Relaxed structures from a DFT study of Ti at the coincidence interface of Al(111) with Ti-terminated TiN(111)

They can include metastable forms and reference structures, such as a clean host or a free molecule. Learned potentials proposed many of the starting structures, and made any amorphous part.

A periodic cell (255 Al and 1 Ti atoms), relaxed in r2SCAN:
256
Lattice="15.9786 0 0 0 15.9786 0 0 0 15.9786" pbc="T T T"
Al 0.027 0 0.001
Al 3.994 0 0.001
Al 7.959 0 0.001
Ti 11.983 0 0.001
Al 2.009 1.998 0
Al 5.979 1.997 0
Al 9.995 1.977 0.001
Al 13.971 1.977 0.001
Al 0.003 3.994 0.003
Al 3.994 3.996 0.001
Al 7.984 3.994 0.003
Al 11.983 4.012 0.001
Al 1.996 5.99 0.002
Al 5.991 5.99 0.002
Al 9.983 6 0.001
Al 13.983 6 0.001
Al 0.004 7.99 0.001
Al 3.994 7.989 0.001
Al 7.983 7.989 0.001
Al 11.983 7.989 0.001
Al 1.996 9.989 -0.001
Al 5.991 9.989 -0.001
Al 9.983 9.979 0.001
Al 13.983 9.979 0.001
Al 3.994 11.983 0
Al 11.983 11.968 0.001
Al 2.009 13.982 0.001
Al 5.979 13.981 0.001
Al 9.995 14.002 0.001
Al 13.971 14.002 0.001
Al 2.009 0 1.998
Al 5.979 -0.001 1.998
Al 9.995 0 1.977
Al 13.971 0 1.978
Al 0.003 1.986 1.986
Al 3.994 2 2
Al 7.984 1.986 1.986
Al 11.983 1.984 1.984
Al 1.996 3.992 1.998
Al 5.991 3.992 1.998
Al 9.993 3.993 1.988
Al 13.973 3.993 1.988
Al 0 5.992 1.998
Al 3.994 5.991 1.997
Al 7.988 5.992 1.997
Al 11.983 6.002 1.999
Al 1.995 7.99 1.997
Al 5.993 7.99 1.997
Al 9.985 7.989 2.001
Al 13.982 7.989 2.001
Al 0.001 9.99 1.999
Al 3.994 9.989 1.996
Al 7.986 9.99 1.999
Al 11.983 9.977 2
Al 1.994 11.985 1.997
Al 5.993 11.985 1.996
Al 9.991 11.991 1.99
Al 13.975 11.991 1.99
Al 0 13.99 1.989
Al 3.994 13.983 1.996
Al 7.987 13.99 1.989
Al 11.983 13.996 1.983
Al 0.003 0.003 3.994
Al 3.994 0.001 3.996
Al 7.984 0.003 3.994
Al 11.983 0 4.012
Al 1.996 1.997 3.992
Al 5.991 1.997 3.992
Al 9.993 1.988 3.993
Al 13.973 1.988 3.993
Al 3.994 3.994 3.994
Al 7.996 3.987 3.987
Al 11.983 3.998 3.998
Al 15.97 3.987 3.987
Al 1.994 5.991 3.993
Al 5.993 5.991 3.993
Al 9.986 5.993 3.996
Al 13.98 5.993 3.996
Al -0.001 7.991 3.997
Al 3.994 7.994 3.993
Al 7.989 7.991 3.997
Al 11.983 7.991 4
Al 1.991 9.991 3.996
Al 5.997 9.991 3.996
Al 9.984 9.988 3.997
Al 13.982 9.988 3.997
Al 3.994 11.982 3.997
Al 7.995 11.991 3.988
Al 11.983 11.984 3.996
Al 15.971 11.991 3.988
Al 1.994 13.983 3.994
Al 5.993 13.983 3.994
Al 9.991 13.989 3.989
Al 13.975 13.99 3.989
Al 1.996 0.001 5.99
Al 5.991 0.001 5.99
Al 9.983 0 6
Al 13.983 0 6.001
Al 0 1.997 5.993
Al 3.994 1.997 5.991
Al 7.988 1.997 5.993
Al 11.983 1.999 6.002
Al 1.994 3.993 5.991
Al 5.993 3.993 5.991
Al 9.986 3.996 5.993
Al 13.98 3.996 5.993
Al 3.994 5.996 5.996
Al 7.992 5.992 5.992
Al 11.983 5.996 5.996
Al 15.975 5.992 5.992
Al 1.995 7.992 5.994
Al 5.992 7.992 5.994
Al 9.985 7.99 5.991
Al 13.981 7.99 5.991
Al 3.994 9.986 5.994
Al 7.99 9.989 5.99
Al 11.983 9.987 5.993
Al 15.976 9.989 5.99
Al 1.991 11.983 5.988
Al 5.997 11.983 5.988
Al 9.984 11.983 5.991
Al 13.982 11.983 5.991
Al 0.001 13.98 5.989
Al 3.994 13.983 5.99
Al 7.986 13.98 5.989
Al 11.983 13.98 6.003
Al 0.004 0 7.99
Al 3.994 0 7.99
Al 7.983 0 7.99
Al 11.983 0 7.99
Al 1.995 1.997 7.99
Al 5.993 1.997 7.99
Al 9.985 2 7.989
Al 13.982 2 7.989
Al -0.001 3.997 7.991
Al 3.994 3.992 7.994
Al 7.989 3.997 7.991
Al 11.983 4 7.991
Al 1.995 5.994 7.993
Al 5.992 5.994 7.993
Al 9.985 5.99 7.991
Al 13.981 5.99 7.99
Al 3.994 7.99 7.99
Al 7.99 7.989 7.99
Al 11.983 7.989 7.99
Al 15.976 7.99 7.99
Al 1.995 9.986 7.987
Al 5.992 9.986 7.987
Al 9.985 9.989 7.989
Al 13.981 9.989 7.989
Al -0.001 11.982 7.988
Al 3.994 11.987 7.986
Al 7.989 11.982 7.988
Al 11.983 11.979 7.989
Al 1.995 13.982 7.99
Al 5.993 13.982 7.99
Al 9.985 13.979 7.991
Al 13.982 13.979 7.991
Al 1.996 -0.001 9.989
Al 5.991 -0.001 9.989
Al 9.983 0 9.979
Al 13.983 0 9.98
Al 0.001 1.999 9.991
Al 3.994 1.996 9.99
Al 7.986 1.999 9.991
Al 11.983 1.999 9.977
Al 1.991 3.996 9.992
Al 5.997 3.996 9.992
Al 9.984 3.996 9.989
Al 13.982 3.996 9.989
Al 3.994 5.993 9.986
Al 7.99 5.99 9.99
Al 11.983 5.992 9.987
Al 15.976 5.99 9.99
Al 1.995 7.987 9.986
Al 5.992 7.987 9.986
Al 9.985 7.989 9.989
Al 13.981 7.989 9.989
Al 3.994 9.983 9.984
Al 7.992 9.987 9.988
Al 11.983 9.983 9.983
Al 15.975 9.987 9.988
Al 1.994 11.986 9.988
Al 5.993 11.986 9.988
Al 9.986 11.983 9.986
Al 13.98 11.983 9.987
Al 0 13.982 9.987
Al 3.994 13.982 9.989
Al 7.988 13.982 9.987
Al 11.983 13.98 9.978
Al 3.994 -0.001 11.984
Al 11.983 0 11.968
Al 1.994 1.996 11.986
Al 5.993 1.996 11.986
Al 9.991 1.99 11.991
Al 13.975 1.99 11.991
Al 3.994 3.996 11.983
Al 7.995 3.988 11.991
Al 11.983 3.995 11.984
Al 15.971 3.988 11.991
Al 1.991 5.988 11.983
Al 5.997 5.988 11.983
Al 9.984 5.991 11.983
Al 13.982 5.991 11.983
Al -0.001 7.988 11.983
Al 3.994 7.985 11.987
Al 7.989 7.988 11.983
Al 11.983 7.988 11.979
Al 1.994 9.988 11.987
Al 5.993 9.988 11.987
Al 9.986 9.986 11.984
Al 13.98 9.986 11.984
Al 3.994 11.986 11.986
Al 7.996 11.992 11.992
Al 11.983 11.981 11.981
Al 15.97 11.992 11.992
Al 1.996 13.982 11.988
Al 5.991 13.982 11.988
Al 9.993 13.991 11.986
Al 13.973 13.991 11.987
Al 0.003 15.977 11.986
Al 7.984 15.976 11.986
Al 2.009 0.001 13.982
Al 5.979 0.001 13.982
Al 9.995 0 14.002
Al 13.971 0 14.002
Al 0 1.989 13.991
Al 3.994 1.996 13.983
Al 7.987 1.989 13.991
Al 11.983 1.983 13.997
Al 1.994 3.994 13.983
Al 5.993 3.994 13.983
Al 9.991 3.989 13.99
Al 13.975 3.989 13.99
Al 0.001 5.989 13.981
Al 3.994 5.99 13.983
Al 7.986 5.988 13.981
Al 11.983 6.003 13.98
Al 1.995 7.989 13.983
Al 5.993 7.989 13.982
Al 9.985 7.99 13.979
Al 13.982 7.99 13.979
Al 0 9.987 13.982
Al 3.994 9.989 13.983
Al 7.988 9.987 13.982
Al 11.983 9.977 13.981
Al 1.996 11.987 13.982
Al 5.991 11.987 13.982
Al 9.993 11.986 13.991
Al 13.973 11.986 13.991
Al 0.003 13.993 13.994
Al 3.994 13.979 13.98
Al 7.984 13.993 13.994
Al 11.983 13.995 13.996
Al 0.003 11.985 15.977
Al 7.984 11.985 15.977

A periodic cell (256 Al and 1 Ti atoms), relaxed in r2SCAN:
257
Lattice="15.9786 0 0 0 15.9786 0 0 0 15.9786" pbc="T T T"
Al 2.025 1.997 0.025
Al 5.97 1.997 0.025
Al 3.997 3.999 0.01
Al 2.005 5.998 0.005
Al 5.989 5.998 0.005
Al 9.971 5.993 0
Al 14.002 5.993 0
Al 0.009 7.995 0.005
Al 3.997 7.992 0.002
Al 7.984 7.995 0.005
Al 11.986 8.016 0.028
Al 2.002 9.987 0.003
Al 5.992 9.987 0.003
Al 9.983 9.984 0.013
Al 13.99 9.984 0.013
Al 0.009 11.979 0.005
Al 3.997 11.981 0.001
Al 7.985 11.979 0.005
Al 11.986 11.954 0.031
Al 2.002 13.973 0.004
Al 5.992 13.973 0.004
Al 9.966 13.976 0.001
Al 14.006 13.976 0.001
Al 3.997 15.973 0.008
Al 9.902 1.993 0.091
Al 14.07 1.993 0.09
Al 11.986 4.078 0.087
Al 11.986 15.888 0.096
Al 0.035 1.998 2.019
Al 3.997 1.998 2.01
Al 7.959 1.998 2.019
Al 11.986 1.995 2.006
Al 2.001 4.003 1.997
Al 5.993 4.003 1.998
Al 9.977 4.007 2.02
Al 13.995 4.007 2.019
Al 0.009 5.998 2.002
Al 3.997 5.995 2
Al 7.984 5.998 2.002
Al 11.986 6.021 2.023
Al 2.002 7.995 2.002
Al 5.992 7.995 2.002
Al 9.981 7.99 1.997
Al 13.991 7.99 1.997
Al 0.007 9.987 1.998
Al 3.997 9.986 1.999
Al 7.987 9.987 1.998
Al 11.986 9.983 2.011
Al 2.001 11.978 1.999
Al 5.993 11.978 1.999
Al 9.982 11.98 1.997
Al 13.99 11.98 1.997
Al 11.986 13.946 2.023
Al 0.009 13.972 1.999
Al 3.997 13.977 1.996
Al 7.985 13.972 1.999
Al 2 15.972 1.995
Al 5.994 15.972 1.995
Al 9.977 15.965 2.024
Al 13.996 15.965 2.024
Al 2.015 1.996 3.992
Al 5.978 1.996 3.992
Al 9.983 1.996 3.992
Al 13.99 1.996 3.992
Al 0.017 4 3.992
Al 3.997 4.001 3.993
Al 7.977 4 3.992
Al 11.986 4 3.989
Al 2.002 5.996 3.994
Al 5.992 5.996 3.994
Al 9.983 6.006 3.991
Al 13.99 6.006 3.991
Al 0.007 7.991 3.994
Al 3.997 7.992 3.992
Al 7.987 7.991 3.994
Al 11.986 8.004 3.99
Al 2.002 9.985 3.992
Al 5.992 9.985 3.992
Al 9.981 9.985 3.992
Al 13.991 9.985 3.992
Al 0.007 11.98 3.99
Al 3.997 11.978 3.992
Al 7.987 11.98 3.99
Al 11.986 11.966 3.994
Al 2.002 13.974 3.99
Al 5.992 13.974 3.99
Al 9.983 13.964 3.993
Al 13.99 13.964 3.993
Al 0.017 15.97 3.992
Al 3.997 15.97 3.991
Al 7.977 15.97 3.992
Al 11.986 15.97 3.995
Al 0.035 1.994 5.965
Al 3.997 1.994 5.974
Al 7.959 1.994 5.965
Al 11.986 1.997 5.978
Al 2 3.999 5.989
Al 5.994 3.999 5.989
Al 9.977 4.006 5.96
Al 13.996 4.006 5.961
Al 0.009 5.998 5.985
Al 3.997 5.994 5.988
Al 7.985 5.998 5.986
Al 11.986 6.024 5.961
Al 2.001 7.992 5.985
Al 5.993 7.992 5.985
Al 9.982 7.99 5.987
Al 13.99 7.99 5.987
Al 0.007 9.983 5.987
Al 3.997 9.985 5.985
Al 7.987 9.983 5.987
Al 11.986 9.987 5.973
Al 2.002 11.976 5.982
Al 5.992 11.976 5.983
Al 9.981 11.98 5.987
Al 13.991 11.98 5.987
Al 11.986 13.949 5.961
Al 0.009 13.972 5.982
Al 3.997 13.975 5.985
Al 7.984 13.972 5.982
Al 2.001 15.967 5.987
Al 5.993 15.967 5.987
Al 9.977 15.964 5.965
Al 13.995 15.964 5.965
Al 9.902 1.999 7.894
Al 14.069 1.999 7.894
Al 11.986 4.082 7.888
Al 11.986 15.893 7.897
Al 2.025 1.994 7.959
Al 5.97 1.994 7.959
Al 0.006 4.012 7.986
Al 3.997 3.997 7.976
Al 7.988 4.012 7.986
Al 2.002 5.997 7.98
Al 5.992 5.997 7.98
Al 9.966 5.994 7.983
Al 14.006 5.994 7.983
Al 0.009 7.992 7.979
Al 3.997 7.989 7.984
Al 7.985 7.992 7.979
Al 11.986 8.016 7.953
Al 2.002 9.983 7.981
Al 5.992 9.983 7.981
Al 9.983 9.986 7.971
Al 13.99 9.986 7.971
Al 0.009 11.975 7.979
Al 3.997 11.978 7.982
Al 7.984 11.975 7.979
Al 11.986 11.954 7.956
Al 2.005 13.973 7.98
Al 5.989 13.973 7.98
Al 9.971 13.977 7.984
Al 14.002 13.977 7.984
Al 0.005 15.96 7.988
Al 3.997 15.971 7.974
Al 7.988 15.96 7.987
Al 11.985 2.006 9.487
Al 0.102 1.998 9.902
Al 7.894 1.998 9.904
Al 11.986 6.089 9.895
Al 11.986 13.891 9.9
Al 3.997 1.996 9.981
Al 2.028 4.002 9.975
Al 5.966 4.002 9.975
Al 0.006 5.991 9.965
Al 3.997 6.001 9.98
Al 7.988 5.991 9.965
Al 2 7.988 9.979
Al 5.994 7.988 9.979
Al 9.977 8.017 9.972
Al 13.996 8.017 9.972
Al 0.017 9.985 9.977
Al 3.997 9.984 9.976
Al 7.977 9.985 9.977
Al 11.986 9.988 9.977
Al 2.001 11.98 9.974
Al 5.993 11.98 9.974
Al 9.977 11.958 9.971
Al 13.995 11.958 9.971
Al 0.005 13.981 9.966
Al 3.997 13.967 9.978
Al 7.988 13.98 9.967
Al 2.027 15.968 9.975
Al 5.968 15.968 9.975
Al 10.074 0.084 10.069
Al 13.898 0.085 10.071
Al 10.066 3.911 10.067
Al 13.906 3.909 10.068
Al 2.014 1.996 11.981
Al 5.98 1.996 11.981
Al 9.494 1.996 11.981
Ti 11.99 1.996 11.982
Al 14.484 1.996 11.981
Al 3.997 3.996 11.982
Al 0.102 4.075 11.979
Al 7.894 4.073 11.979
Al 11.985 4.491 11.971
Al 2.025 6.018 11.983
Al 5.97 6.018 11.983
Al 9.902 6.084 11.979
Al 14.07 6.083 11.979
Al 0.035 8.012 11.983
Al 3.997 8.003 11.983
Al 7.959 8.012 11.983
Al 11.986 7.999 11.98
Al 2.015 9.985 11.981
Al 5.978 9.985 11.981
Al 9.983 9.985 11.981
Al 13.99 9.985 11.981
Al 0.035 11.958 11.979
Al 3.997 11.967 11.98
Al 7.959 11.958 11.979
Al 11.986 11.972 11.983
Al 9.902 13.887 11.984
Al 14.069 13.887 11.984
Al 2.025 13.952 11.98
Al 5.97 13.952 11.98
Al 11.985 15.48 11.991
Al 0.102 15.895 11.983
Al 7.894 15.897 11.983
Al 3.997 15.974 11.981
Al 10.066 0.081 13.896
Al 13.906 0.083 13.895
Al 10.074 3.907 13.893
Al 13.898 3.906 13.892
Al 3.997 1.996 13.982
Al 2.027 4.002 13.988
Al 5.968 4.002 13.988
Al 0.005 5.99 13.996
Al 3.997 6.003 13.985
Al 7.988 5.99 13.996
Al 2.001 7.991 13.989
Al 5.993 7.991 13.989
Al 9.977 8.013 13.992
Al 13.995 8.013 13.992
Al 0.017 9.985 13.986
Al 3.997 9.986 13.986
Al 7.977 9.985 13.986
Al 11.986 9.982 13.986
Al 2 11.982 13.984
Al 5.994 11.982 13.984
Al 9.977 11.954 13.991
Al 13.996 11.954 13.991
Al 0.006 13.979 13.998
Al 3.997 13.969 13.982
Al 7.988 13.979 13.998
Al 2.028 15.968 13.988
Al 5.966 15.969 13.987
Al 0.102 1.994 14.06
Al 7.894 1.994 14.059
Al 11.986 6.08 14.063
Al 11.986 13.882 14.067
Al 11.985 1.985 14.477
Al 0.005 4.011 15.975
Al 7.988 4.011 15.975
Al 0.006 15.958 15.977
Al 7.988 15.958 15.977

A periodic cell (76 Al, 36 N and 49 Ti atoms), relaxed in r2SCAN with the first 37 atoms held:
161
Lattice="9.8873 2.4465 0 -7.0623 7.3394 0 0 0 23.5013" pbc="T T T"
N 0.51 1.651 18.989
N 8.289 2.084 19.009
N -2.309 2.472 18.959
N 5.453 2.889 18.996
N 2.589 3.69 18.996
N -0.232 4.516 18.959
N -3.041 5.292 18.959
N 4.726 5.708 18.989
N -5.85 6.094 19.009
N 1.867 6.548 19.009
N -0.931 7.368 18.989
N -3.736 8.148 18.996
Ti -0.648 2.906 20.138
Ti -3.495 3.637 20.138
Ti -1.439 5.737 20.138
Ti 3.514 6.868 20.136
Ti -6.95 7.361 20.136
Ti 0.68 7.838 20.136
Ti 4.964 1.277 20.159
Ti 2.175 2.038 20.159
Ti 7.121 3.331 20.173
Ti 4.229 4.073 20.159
Ti 1.371 4.913 20.173
Ti -4.187 6.482 20.173
Al 6.525 2.104 22.445
Al 3.789 2.462 22.415
Al 0.879 2.618 22.442
Al 5.379 4.905 22.442
Al 2.732 5.011 22.445
Al -1.953 7.204 22.442
Al -4.951 7.612 22.445
Al -1.913 2.465 22.463
Al -0.424 4.862 22.463
Al -3.245 4.953 22.463
Al 9.144 2.446 22.593
Al 1.126 7.108 22.593
Al 3.923 7.619 22.593
Al -0.49 1.691 1.303
Al 2.34 1.722 1.306
Al 5.146 1.686 1.292
Al -1.883 4.14 1.292
Al 0.973 4.142 1.276
Al 3.783 4.138 1.302
Al 6.571 4.117 1.292
Al -6.147 6.643 1.347
Al -3.324 6.62 1.275
Al -0.47 6.578 1.29
Al 5.187 6.608 1.312
Al 0.898 8.998 1.349
Al 2.405 6.579 1.353
Al 0.919 0.928 3.639
Al 3.733 0.927 3.628
Al -0.487 3.353 3.586
Al 2.331 3.361 3.638
Al 5.131 3.359 3.608
Al 7.952 3.362 3.592
Al -4.718 5.832 3.597
Al -1.909 5.808 3.578
Al 0.925 5.796 3.591
Al 3.756 5.811 3.619
Al 6.566 5.806 3.597
Al -0.523 8.247 3.597
Al 2.323 8.266 3.608
Al -1.943 2.572 5.91
Al 6.497 2.567 5.905
Al 9.342 2.588 5.871
Al -3.333 5.037 5.926
Al -0.515 5.002 5.893
Al 2.317 5.03 5.907
Al 5.128 5.038 5.94
Al -1.93 7.453 5.909
Al 0.882 7.463 5.855
Al 3.745 7.508 5.887
Al 0.906 2.583 5.961
Al 3.701 2.583 5.992
Al -4.748 7.517 5.966
Al 2.336 6.706 8.101
Al 0.841 9.096 8.109
Al -0.571 1.8 8.201
Al 0.916 4.239 8.23
Al 6.512 4.213 8.242
Al -0.506 6.615 8.169
Al -6.218 6.766 8.175
Al 5.134 6.75 8.233
Al 5.079 1.723 8.284
Ti 2.254 1.852 8.286
Al -1.96 4.224 8.263
Al 3.747 4.241 8.262
Al -3.391 6.718 8.26
Al 0.576 1.552 10.616
Al -2.259 2.468 10.628
Al 5.504 2.956 10.646
Al 2.538 3.621 10.607
Al -0.294 4.536 10.644
Al -3.031 5.289 10.636
Al -3.688 8.157 10.615
Al 8.338 2.075 10.679
Al 4.685 5.678 10.651
Al 1.859 6.501 10.672
Al -0.905 7.428 10.659
Al 4.081 8.46 10.667
Ti 4.976 1.248 12.855
Ti 2.155 2.042 12.873
Ti -0.665 2.858 12.854
Ti 7.098 3.277 12.875
Ti -3.504 3.676 12.861
Ti 4.254 4.083 12.852
Ti 1.437 4.891 12.856
Ti -1.384 5.728 12.873
Ti -4.201 6.536 12.859
Ti 3.554 6.932 12.879
Ti -7.019 7.344 12.866
Ti 0.738 7.76 12.869
N -1.14 1.232 14.024
N 6.624 1.647 14.03
N 3.797 2.459 14.035
N 0.972 3.268 14.03
N -1.852 4.086 14.018
N 5.909 4.494 14.024
N -4.681 4.9 14.024
N 3.081 5.306 14.03
N 0.265 6.127 14.026
N -2.558 6.949 14.026
N -5.379 7.751 14.035
N 2.384 8.164 14.032
Ti 3.327 0.825 15.244
Ti 0.5 1.641 15.242
Ti 8.274 2.051 15.244
Ti -2.321 2.459 15.238
Ti 5.446 2.867 15.244
Ti 2.617 3.683 15.245
Ti -0.208 4.5 15.24
Ti -3.037 5.31 15.238
Ti 4.736 5.715 15.24
Ti -5.857 6.122 15.246
Ti 1.906 6.537 15.244
Ti -0.913 7.357 15.242
N 0.033 0.01 16.512
N 4.971 1.242 16.512
N 2.149 2.047 16.513
N -0.675 2.866 16.5
N 7.093 3.279 16.507
N -3.508 3.679 16.499
N 4.259 4.089 16.512
N 1.433 4.907 16.507
N -1.389 5.726 16.5
N -4.209 6.532 16.508
N 3.552 6.94 16.511
N 0.732 7.767 16.511
Ti -1.145 1.234 17.78
Ti 6.622 1.659 17.777
Ti 3.792 2.461 17.779
Ti 0.969 3.273 17.776
Ti -1.859 4.092 17.764
Ti 5.905 4.499 17.775
Ti -4.692 4.9 17.78
Ti 3.07 5.313 17.777
Ti 0.258 6.14 17.78
Ti -2.564 6.95 17.775
Ti -5.382 7.749 17.779
Ti 2.378 8.168 17.785

A periodic cell (76 Al, 36 N and 49 Ti atoms), relaxed in r2SCAN with the first 37 atoms held:
161
Lattice="9.8873 2.4465 0 -7.0623 7.3394 0 0 0 23.5013" pbc="T T T"
N 0.51 1.651 18.989
N 8.289 2.084 19.009
N -2.309 2.472 18.959
N 5.453 2.889 18.996
N 2.589 3.69 18.996
N -0.232 4.516 18.959
N -3.041 5.292 18.959
N 4.726 5.708 18.989
N -5.85 6.094 19.009
N 1.867 6.548 19.009
N -0.931 7.368 18.989
N -3.736 8.148 18.996
Ti -0.648 2.906 20.138
Ti -3.495 3.637 20.138
Ti -1.439 5.737 20.138
Ti 3.514 6.868 20.136
Ti -6.95 7.361 20.136
Ti 0.68 7.838 20.136
Ti 4.964 1.277 20.159
Ti 2.175 2.038 20.159
Ti 7.121 3.331 20.173
Ti 4.229 4.073 20.159
Ti 1.371 4.913 20.173
Ti -4.187 6.482 20.173
Al 6.525 2.104 22.445
Al 3.789 2.462 22.415
Al 0.879 2.618 22.442
Al 5.379 4.905 22.442
Al 2.732 5.011 22.445
Al -1.953 7.204 22.442
Al -4.951 7.612 22.445
Al -1.913 2.465 22.463
Al -0.424 4.862 22.463
Al -3.245 4.953 22.463
Al 9.144 2.446 22.593
Al 1.126 7.108 22.593
Al 3.923 7.619 22.593
Al -0.47 1.648 1.297
Al 5.185 1.629 1.286
Al 2.366 1.67 1.286
Al -1.861 4.094 1.307
Al 0.992 4.095 1.274
Al 3.816 4.089 1.289
Al 6.604 4.065 1.278
Al -0.44 6.522 1.293
Al -3.293 6.563 1.277
Al 5.213 6.56 1.301
Al 2.429 6.527 1.356
Al -6.118 6.587 1.355
Al 0.931 8.944 1.356
Al 0.972 0.837 3.608
Al -0.446 3.272 3.601
Al 2.381 3.265 3.591
Al 5.182 3.282 3.591
Al 8.002 3.291 3.598
Al -4.668 5.741 3.599
Al -1.856 5.737 3.6
Al 0.961 5.703 3.601
Al 3.785 5.713 3.611
Al 6.603 5.727 3.601
Al -3.266 8.189 3.591
Al -0.46 8.177 3.61
Al 2.372 8.172 3.63
Al -1.873 2.487 5.914
Al 0.974 2.461 5.918
Al 3.781 2.468 5.947
Al 6.588 2.499 5.915
Al 9.438 2.492 5.891
Al -3.261 4.91 5.916
Al -0.469 4.903 5.915
Al 2.353 4.884 5.92
Al 5.179 4.903 5.915
Al 3.796 7.343 5.895
Al -4.658 7.363 5.92
Al -1.87 7.382 5.914
Al 0.935 7.358 5.894
Al -6.139 6.589 8.126
Al 2.428 6.551 8.129
Al 0.937 8.945 8.126
Al -0.506 1.673 8.206
Ti -1.867 4.099 8.216
Al 0.948 4.085 8.219
Al 6.6 4.112 8.219
Al -3.267 6.545 8.218
Al -0.448 6.496 8.205
Al 5.24 6.579 8.201
Al 5.178 1.602 8.283
Al 2.335 1.69 8.28
Al 3.833 4.11 8.28
Al -2.276 2.537 10.614
Al 5.455 2.968 10.625
Al 2.52 3.664 10.624
Al -0.302 4.523 10.613
Al -3.004 5.244 10.614
Al -3.674 8.121 10.626
Al 0.561 1.576 10.654
Al 8.323 2.131 10.669
Al 4.624 5.711 10.652
Al 1.816 6.566 10.67
Al -0.883 7.466 10.653
Al 4.057 8.502 10.67
Ti 7.084 3.3 12.849
Ti 1.422 4.911 12.849
Ti -4.204 6.542 12.849
Ti 0.034 0.015 12.871
Ti 4.971 1.266 12.853
Ti 2.153 2.05 12.853
Ti -0.676 2.871 12.878
Ti -3.522 3.691 12.878
Ti 4.24 4.097 12.852
Ti -1.388 5.745 12.877
Ti 3.538 6.95 12.87
Ti 0.73 7.788 12.87
N 1.681 0.421 14.029
N -1.151 1.241 14.022
N 6.616 1.668 14.029
N 3.789 2.469 14.03
N 0.97 3.279 14.022
N -1.862 4.1 14.02
N 5.899 4.505 14.022
N -4.692 4.915 14.022
N 3.068 5.318 14.029
N 0.26 6.144 14.022
N -2.566 6.963 14.023
N 2.376 8.177 14.034
Ti 3.322 0.834 15.24
Ti 0.497 1.651 15.241
Ti 8.268 2.066 15.242
Ti -2.329 2.466 15.241
Ti 5.437 2.88 15.239
Ti 2.607 3.689 15.24
Ti -0.214 4.51 15.241
Ti -3.04 5.319 15.241
Ti 4.727 5.727 15.24
Ti -5.861 6.13 15.242
Ti 1.898 6.548 15.242
Ti -0.92 7.365 15.241
N 0.029 0.017 16.511
N 4.968 1.248 16.511
N 2.145 2.054 16.511
N -0.679 2.872 16.499
N 7.088 3.286 16.506
N -3.513 3.685 16.499
N 4.254 4.095 16.51
N 1.429 4.913 16.506
N -1.392 5.733 16.5
N -4.212 6.538 16.506
N 3.548 6.947 16.511
N 0.728 7.774 16.511
Ti -1.146 1.236 17.78
Ti 6.62 1.662 17.775
Ti 3.789 2.464 17.777
Ti 0.968 3.275 17.775
Ti -1.861 4.094 17.765
Ti 5.902 4.501 17.775
Ti -4.694 4.904 17.78
Ti 3.068 5.317 17.775
Ti 0.257 6.143 17.78
Ti -2.566 6.953 17.775
Ti -5.384 7.753 17.776
Ti 2.376 8.172 17.783
